Relaxed structures: amorphous In37Si26Sn20Zn17 oxide

A learned potential made each cell by melting and quenching, and DFT then relaxed it at 0 K.

A cell of the glass, with its volume free (In14O63Si10Sn8Zn6), relaxed in r2SCAN+rVV10:
101
Lattice="10.9776 0 0 0 10.9776 0 0 0 10.9776" pbc="T T T"
O 7.99 10.187 0.035
O 0.036 9.322 0.066
O 9.39 7.258 0.153
O 2.155 5.455 0.254
O 9.681 4.474 0.435
In 7.25 7.836 0.437
O 2.064 2.635 0.609
Si 8.01 4.487 0.607
Si 1.479 9.961 0.649
O 6.333 1.351 0.66
In 0.187 5.949 0.935
In 4.183 5.888 0.943
O 5.133 7.677 0.899
O 7.252 5.806 1.01
O 2.498 8.949 1.294
Zn 9.611 0.069 1.368
O 0.845 0.152 1.625
O 7.6 3.442 1.782
Zn 4.324 9.161 1.758
Si 7.014 1.973 2.033
Si 2.663 2.429 2.093
O 3.547 1.09 2.32
O 3.582 3.746 2.328
O 7.456 8.333 2.393
O 8.203 1.016 2.489
O 10.915 7.513 2.538
O 0.753 5.165 2.919
O 5.148 5.727 2.905
O 5.885 2.199 3.188
O 1.442 2.331 3.166
Zn 6.845 6.632 3.179
O 10.044 10.355 3.223
O 5.167 9.956 3.321
In 9.169 8.497 3.487
Si 0.832 6.67 3.621
O 2.346 7.24 3.623
In 0.987 0.254 3.789
Sn 4.873 3.995 3.8
Sn 4.543 0.763 4.052
O 8.569 6.6 4.178
In 0.406 3.652 4.354
In 8.887 0.62 4.468
O 2.8 0.282 4.863
Sn 3.797 6.946 4.901
O 5.805 7.262 4.898
O 7.939 9.728 4.902
O 3.443 4.952 4.992
O 10.724 1.657 5.075
O 0.133 6.537 5.083
Sn 5.986 9.242 5.129
O 9.679 4.508 5.162
O 4.391 2.502 5.258
O 0.783 9.735 5.336
O 6.167 4.266 5.435
Si 9.469 6.203 5.504
O 7.753 1.817 5.605
O 5.573 0.146 5.704
O 3.913 8.783 5.68
O 1.508 3.758 6.2
O 9.424 7.795 6.284
Si 5.215 3.335 6.423
In 8.17 3.681 6.362
Sn 2.511 10.025 6.457
O 2.684 6.471 6.612
Si 2.714 4.783 6.685
O 8.444 5.723 6.864
In 10.514 9.416 6.941
In 7.123 0.507 7.116
In 0.396 2.143 7.153
O 4.117 4.143 7.282
O 6.5 9.148 7.266
O 1.58 0.534 7.534
O 6.239 2.729 7.528
O 9.198 10.963 7.496
In 7.947 7.592 7.743
O 1.409 8.747 7.737
O 9.524 2.907 7.758
O 3.949 10.199 7.973
O 2.116 5.025 8.376
Sn 2.092 7.063 8.523
O 9.564 8.737 8.908
Sn 5.126 8.853 8.876
Zn 3.025 0.585 8.956
O 6.878 0.858 9.216
O 3.781 2.26 9.311
O 0.842 2.844 9.308
O 3.835 7.433 9.284
O 6.722 7.661 9.396
Zn 9.191 10.783 9.414
In 5.74 2.905 9.62
In 9.713 3.108 9.754
O 0.51 7 9.781
Sn 2.626 3.823 9.991
O 7.625 3.75 10.146
Si 10.359 8.112 10.184
O 2.007 10.814 10.363
O 4.557 4.427 10.491
O 5.368 10.067 10.508
Si 6.649 0.067 10.635
O 9.872 1.175 10.645
Zn 0.863 1.371 10.734

A cell of the glass, with its volume free (In14O62Si10Sn7Zn7), relaxed in r2SCAN+rVV10:
100
Lattice="10.8227 0 0 0 10.8227 0 0 0 10.8227" pbc="T T T"
O 5.875 6.972 0.015
O 6.904 4.351 0.075
O 8.115 1.208 0.165
O 9.85 4.182 0.162
O 0.519 6.658 0.197
O 4.398 1.112 0.691
Si 3.406 2.461 0.689
O 8.465 6.733 0.665
Zn 4.954 5.224 0.803
O 1.45 4.245 0.937
O 10.802 0.918 1.082
O 6.381 10.002 1.238
In 10.04 7.793 1.388
Sn 5.225 8.233 1.381
In 2.795 10.656 1.401
O 4.219 3.599 1.526
In 8.31 4.923 1.606
O 1.031 9.159 1.659
O 2.321 1.919 1.837
In 0.215 2.856 1.874
O 9.022 9.653 1.889
O 4.778 6.459 2.368
Si 7.483 9.814 2.428
O 3.988 9.31 2.52
Sn 10.754 10.506 2.736
O 9.792 4.226 2.909
O 6.801 8.418 2.946
Zn 3.471 3.202 3.326
O 9.618 7.199 3.337
O 7.28 5.332 3.441
O 7.584 0.142 3.545
O 10.05 1.366 3.59
O 1.416 7.044 3.563
O 1.972 10.617 3.629
Zn 7.838 7.23 4.009
In 2.859 8.531 4.018
O 7.82 2.659 4.121
O 1.987 4.297 4.064
Sn 5.353 5.837 4.147
Si 8.538 1.246 4.27
O 5.004 3.919 4.512
Si 1.984 5.826 4.543
O 10.466 9.552 4.473
Sn 8.785 4.293 4.674
O 2.956 2.026 4.779
O 3.515 6.457 4.796
Si 2.519 0.515 5.013
Sn 10.661 7.569 5.026
O 6.299 7.029 5.439
O 3.767 10.318 5.451
Zn 1.392 3.044 5.619
O 8.938 6.163 5.568
O 8.783 0.808 5.828
O 10.253 3.513 5.814
O 0.923 5.957 5.798
O 1.828 8.408 5.878
Si 5.579 3.416 5.989
O 5.986 1.883 6.097
O 1.392 0.593 6.163
O 7.046 4.309 6.186
In 10.399 10.499 6.526
O 9.929 8.473 6.698
Sn 7.422 6.245 6.954
O 5.957 10.012 6.956
Si 4.34 10.229 7.014
O 4.533 3.911 7.122
Si 2.395 7.844 7.296
In 7.552 1.593 7.383
O 1.611 3.006 7.603
O 3.722 8.817 7.637
O 3.105 6.437 7.674
In 10.35 4.043 7.82
O 3.764 0.644 7.852
O 7.596 8.046 7.99
Si 6.926 9.51 8.204
O 8.978 5.808 8.33
O 8.901 2.766 8.431
Zn 2.626 4.595 8.388
O 1.23 8.091 8.408
O 8.155 10.585 8.352
O 0.111 0.547 8.471
O 6.169 5.855 8.453
In 9.91 7.664 8.589
Sn 2.037 1.233 8.669
In 5.392 3.901 9.023
O 6.288 2.099 9.082
O 0.8 4.981 9.154
In 4.506 7.126 9.21
O 5.946 9.557 9.48
O 3.961 5.12 9.871
O 2.926 2.605 9.956
Zn 7.487 6.173 9.957
In 9.71 0.192 10.163
Zn 8.16 2.974 10.184
O 10.136 8.938 10.205
O 2.109 10.651 10.207
In 1.559 8.602 10.409
In 6.15 0.576 10.511
Si 0.472 5.035 10.756
O 3.581 8.209 10.815

A cell of the glass, with its volume free (In14O63Si10Sn8Zn6), relaxed in r2SCAN+rVV10:
101
Lattice="10.7075 0 0 0 10.7075 0 0 0 10.7075" pbc="T T T"
O 7.9 5.944 0.24
O 6.186 0.137 0.263
O 0.974 10.426 0.361
O 7.61 2.495 0.521
Si 6.187 1.719 0.589
In 2.881 0.651 0.842
In 5.814 6.133 0.756
Si 10.26 0.089 1.024
O 2.652 7.405 0.968
Zn 0.737 8.152 1.078
In 7.527 9.58 1.143
O 9.459 4.196 1.188
O 3.954 5.122 1.182
O 3.079 2.705 1.352
Si 8.987 5.715 1.53
O 10.152 6.795 1.514
O 9.598 9.471 1.769
O 6.587 7.918 2.02
O 5.554 1.978 2.052
O 10.406 1.196 2.165
O 6.159 4.746 2.39
In 8.812 2.652 2.491
Sn 4.386 3.644 2.617
O 3.174 0.048 2.733
O 1.483 5.152 2.742
O 7.883 0.699 2.922
Sn 2.795 6.667 3.011
O 1.286 8.235 3.011
O 8.474 5.905 3.057
O 4.213 8.131 3.078
Si 5.792 8.27 3.427
Zn 10.23 7.199 3.534
O 10.441 3.227 3.831
In 9.563 10.451 3.771
O 3.939 5.21 3.897
In 6.004 1.089 4.002
Si 0.805 4.446 4.028
O 6.213 9.699 4
Sn 2.524 9.565 4.129
O 7.618 3.22 4.161
Sn 6.966 5.152 4.189
O 4.504 2.539 4.306
O 6.299 7.129 4.538
O 9.396 8.574 4.689
O 0.131 5.76 4.787
O 0.816 10.635 4.811
O 2.643 7.6 4.998
O 1.811 3.651 5.061
O 3.88 10.405 5.442
In 0.363 2.02 5.558
In 3.791 3.962 5.675
O 9.232 0.629 5.773
O 8.202 5.645 5.814
O 5.959 4.407 5.913
In 7.793 7.753 5.939
O 6.766 1.446 6.127
Zn 7.946 3.325 6.148
Zn 10.574 9.143 6.253
O 9.863 3.531 6.644
Si 7.896 0.381 6.664
Sn 10.057 5.591 6.674
O 7.441 9.564 6.855
O 3.946 5.599 7.024
Sn 2.703 7.163 6.973
Si 4.065 10.1 7.003
O 1.491 8.745 7.116
O 9.556 7.562 7.185
O 4.313 8.526 7.331
O 1.398 2.269 7.36
O 4.003 2.592 7.44
O 1.212 5.801 7.396
Sn 5.823 5.319 7.746
O 2.792 0.142 7.756
O 6.839 7.012 7.9
O 5.296 10.706 7.937
Si 2.733 1.74 8.052
O 8.052 0.969 8.227
In 5.915 1.986 8.174
O 7.145 3.723 8.183
O 10.463 10.674 8.249
Zn 0.533 3.611 8.49
In 6.079 8.871 8.734
O 9.65 5.317 8.806
In 1.336 9.534 9.023
Si 9.481 0.932 9.068
O 2.776 7.318 9.103
In 8.971 7.304 9.246
O 9.926 2.454 9.347
Zn 1.14 6.214 9.45
O 5.07 5.013 9.585
O 2.689 1.903 9.657
O 1.736 4.449 9.763
In 8.484 3.909 9.926
O 0.21 7.909 9.866
O 7.756 8.773 9.921
O 5.22 2.391 10.147
O 3.202 9.628 10.21
Sn 3.493 3.811 10.368
O 5.078 7.805 10.373
Si 3.467 8.02 10.41
O 9.168 0.339 10.557

A cell of the glass, with its volume free (In14O62Si10Sn7Zn7), relaxed in r2SCAN+rVV10:
100
Lattice="10.8609 0 0 0 10.8609 0 0 0 10.8609" pbc="T T T"
Zn 6.448 1.918 0.131
Si 1.41 2.369 0.339
O 9.153 4.885 0.286
Zn 8.172 6.535 0.444
In 6.197 8.979 0.402
O 4.11 8.09 0.611
O 9.809 10.146 0.705
Zn 0.265 5.465 0.765
O 2.25 6.24 0.922
O 10.226 7.337 0.863
O 8.391 1.734 1.012
O 0.436 3.424 1.033
O 5.039 2.388 1.328
O 2.21 1.379 1.383
Zn 5.346 4.324 1.429
O 6.796 7.274 1.527
In 0.791 10.745 1.523
Si 3.533 6.92 1.662
In 9.038 3.602 1.907
O 6.54 9.986 2.138
In 8.441 10.736 2.196
O 4.444 5.756 2.278
Sn 3.929 1.429 2.64
O 7.024 4.273 2.642
O 3.471 10.361 2.594
O 10.271 5.479 2.668
O 1.18 9.158 2.762
In 10.487 7.634 2.913
O 10.286 0.58 3.091
O 3.368 7.798 3.113
In 6.883 8.138 3.379
Si 2.67 9.262 3.449
O 2.697 2.672 3.53
O 8.88 8.784 3.617
O 9.714 3.033 3.836
O 7.972 1.007 4.042
O 5.309 1.118 4.055
Si 6.494 4.681 4.129
Si 9.592 1.471 4.269
O 6.257 6.316 4.346
In 0.104 4.743 4.392
Zn 4.277 6.597 4.547
O 0.907 7.046 4.498
O 5.117 3.945 4.656
Si 6.552 0.494 4.806
O 6.707 9.727 4.902
O 2.685 9.637 5.017
Sn 3.024 3.562 5.208
O 7.503 4.091 5.313
O 2.898 5.486 5.263
O 9.714 6.111 5.513
O 9.949 1.118 5.779
O 1.004 3.563 5.781
Si 0.055 7.206 5.866
In 8.526 9.233 5.947
O 3.998 7.744 6.212
O 10.443 8.683 6.208
O 6.692 1.124 6.326
O 3.847 2.252 6.4
Si 3.423 9.248 6.437
In 5.851 2.992 6.516
O 7.523 7.438 6.624
In 8.064 5.503 6.693
O 4.556 10.315 6.853
In 10.659 2.513 7.118
Zn 2.998 6.222 7.109
O 0.85 6.461 7.142
O 6.27 4.619 7.746
O 2.296 9.25 7.674
O 7.626 9.908 7.718
O 1.524 1.516 7.823
O 9.724 4.732 7.871
O 3.159 4.327 7.973
Sn 5.947 0.049 8.163
Sn 3.287 2.361 8.38
Si 10.771 5.921 8.403
In 7.171 7.985 8.534
O 5.228 1.915 8.58
O 9.352 2.22 8.65
O 9.836 7.169 8.814
O 10.222 10.147 8.824
O 3.283 6.951 8.915
Sn 1.294 10.699 8.892
O 5.383 9.074 9.271
Si 6.24 4.754 9.407
Zn 8.995 3.816 9.603
O 0.774 5.326 9.602
O 7.061 6.154 9.562
Sn 3.335 8.764 9.643
O 3.212 10.859 9.574
In 2.875 5.193 9.937
O 6.921 0.315 10.012
In 9.04 0.693 9.977
O 7.083 3.519 10.028
O 2.527 3.02 10.206
Sn 10.149 8.6 10.201
O 4.906 4.781 10.337
O 8.095 8.526 10.318
O 0.535 1.17 10.442
O 1.345 9.143 10.36

A cell of the glass, with its volume free (In14O61Si9Sn8Zn6), relaxed in r2SCAN+rVV10:
98
Lattice="10.7909 0 0 0 10.7909 0 0 0 10.7909" pbc="T T T"
O 9.76 5.381 0.025
O 4.692 5.648 0.261
O 9.221 0.538 0.412
O 8.382 3.21 0.361
In 4.822 3.402 0.548
In 2.841 0.557 0.742
Zn 2.856 5.914 0.794
Si 9.415 6.797 0.753
O 2.693 3.949 0.871
O 0.547 9.988 1.018
O 6.457 1.596 1.065
O 5.256 8.06 1.298
In 6.194 6.177 1.688
Sn 1.478 8.393 1.724
O 8.181 6.707 1.841
O 10.594 7.173 1.845
Sn 10.495 0.948 1.886
O 1.509 1.651 1.955
O 3.135 9.691 1.972
O 4.127 1.912 2.118
O 6.048 4.186 2.094
In 7.745 3.133 2.37
O 2.756 7.072 2.529
O 9.708 2.598 2.658
Zn 5.646 0.938 2.903
Sn 2.615 3.044 2.872
Sn 4.377 8.604 3.113
O 0.979 4.263 3.226
O 3.641 4.663 3.492
O 5.922 9.858 3.479
O 5.159 6.793 3.658
In 9.317 6.798 3.695
O 1.156 8.924 3.671
O 10.497 0.404 3.774
O 8.626 4.685 3.844
Zn 1.78 5.899 3.823
O 7.132 1.782 3.935
O 9.236 8.953 3.875
Si 10.636 9.691 4.263
Sn 10.257 3.621 4.359
O 2.765 2.005 4.543
Si 4.435 5.588 4.563
O 7.601 7.037 4.842
O 0.316 6.692 4.875
In 7.314 9.082 4.878
O 3.787 9.131 5.022
Si 7.764 1.707 5.445
O 5.461 4.855 5.529
O 3.136 6.213 5.457
O 9.297 2.33 5.575
In 1.914 8.174 5.698
O 7.975 0.111 5.846
O 0.237 9.588 5.848
O 0.985 3.484 5.861
In 7.433 5.209 5.899
Si 2.244 2.331 6.011
O 9.484 4.958 6.363
O 6.928 2.638 6.481
Si 4.45 9.676 6.502
O 4.65 0.447 6.739
Zn 10.22 6.724 6.72
O 5.944 8.922 6.69
O 1.668 1.063 6.76
O 3.354 3.202 6.893
O 8.945 8.191 6.96
In 9.6 10.304 7.142
In 2.473 5.128 7.329
O 3.198 9.009 7.354
In 10.294 3.321 7.471
O 1.272 7.009 7.457
In 5.205 2.276 7.604
O 6.839 6.289 7.723
Sn 7.336 8.242 8.138
O 10.033 1.299 8.211
Zn 1.361 0.581 8.491
O 1.096 4.154 8.596
O 3.624 6.375 8.575
O 8.729 3.786 8.793
O 0.787 9.49 8.838
O 8.302 9.941 8.811
Sn 2.326 8.06 8.948
O 6.586 1.378 9.142
O 5.102 3.779 9.121
Sn 5.493 5.747 9.16
In 8.545 1.717 9.617
O 5.906 7.848 9.552
Zn 1.689 3.279 10.145
O 3.642 9.173 10.11
O 1.512 1.392 10.153
Si 8.503 4.526 10.221
In 9.975 9.638 10.196
O 4.334 1.385 10.28
O 7.19 5.465 10.338
O 9.092 7.838 10.372
Si 5.87 0.895 10.518
Si 5.12 8.793 10.638
O 1.746 7.311 10.747
O 6.021 10.109 10.75

A cell of the glass, with its volume free (In14O62Si10Sn7Zn7), relaxed in r2SCAN+rVV10:
100
Lattice="10.8236 0 0 0 10.8236 0 0 0 10.8236" pbc="T T T"
O 8.113 2.516 0.008
O 3.971 6.186 0.101
Zn 6.727 9.983 0.419
Sn 3.8 8.289 0.508
O 8.31 5.662 0.872
O 10.273 4.031 0.971
O 8.266 8.821 1.09
O 2.87 9.971 1.129
O 10.559 6.739 1.3
O 0.062 9.542 1.261
Sn 5.406 3.103 1.421
O 8.892 0.488 1.526
O 2.148 4.421 1.493
Si 3.314 5.584 1.477
Si 9.739 5.407 1.693
Si 9.389 9.747 1.805
O 5.254 8.169 1.852
Zn 1.033 7.939 1.955
O 2.812 7.043 2.094
O 4.457 4.719 2.311
O 6.339 10.516 2.353
O 7.014 2.77 2.511
Zn 3.135 0.273 2.638
O 4.281 2.008 2.787
Si 5.608 9.206 3.015
O 1.675 1.479 3.127
In 2.637 3.404 3.254
O 9.537 5.16 3.283
In 7.682 0.867 3.421
O 9.213 9.775 3.434
O 1.248 8.736 3.705
O 4.25 9.741 3.773
In 7.896 3.961 4.046
O 6.619 8.382 3.999
O 9.204 2.1 4.093
O 6.582 5.528 4.103
O 0.766 3.75 4.151
Sn 0.281 1.79 4.504
In 3.028 8.121 4.482
Si 6.337 6.952 4.748
Zn 4.735 2.043 4.808
Sn 0.194 5.548 4.811
O 2.123 6.175 4.782
Sn 10.45 9.029 4.826
O 9.949 7.167 4.97
O 6.637 2.297 5.144
O 4.723 7.033 5.104
O 3.469 3.503 5.231
O 0.431 10.769 5.267
O 7.208 10.705 5.474
O 3.493 0.978 6.007
O 8.596 4.399 5.973
In 3.802 5.389 5.97
O 7.195 7.14 6.133
Si 7.242 1.293 6.32
O 3.06 9.141 6.444
O 0.711 2.209 6.495
Zn 7.659 9.028 6.456
Zn 1.791 10.797 6.636
O 0.181 4.843 6.689
O 9.587 9.204 6.752
O 8.708 1.539 6.927
Zn 2.662 2.598 6.87
In 4.667 10.519 7.143
Sn 9.757 3.203 7.152
O 5.263 4.778 7.38
In 7.239 5.462 7.367
O 6.124 1.264 7.522
O 2.62 5.858 7.647
O 6.178 9.226 7.72
O 0.601 7.597 7.773
In 2.693 7.98 8.102
Si 10.538 8.973 8.085
O 0.877 10.14 8.247
O 7.836 3.741 8.407
Sn 0.695 5.58 8.459
O 4.608 7.229 8.499
O 3.561 2.734 8.643
O 3.548 0.066 8.873
O 10.567 3.53 8.943
Si 5.907 8.089 8.872
O 7.189 7.104 9.058
In 4.073 4.952 9.159
O 9.692 6.001 9.174
In 6.56 2.233 9.336
O 9.775 8.968 9.476
Si 3.601 1.456 9.698
O 1.917 4.771 9.801
O 7.718 0.272 9.978
In 8.841 4.308 10.141
O 2.215 8.36 10.075
O 5.461 8.933 10.216
O 10.462 1.143 10.407
O 5.658 3.957 10.425
In 8.869 7.42 10.491
In 1.223 10.361 10.462
O 2.262 1.518 10.642
O 4.951 1.502 10.674
In 0.975 3.14 10.721
Si 8.893 1.088 10.788
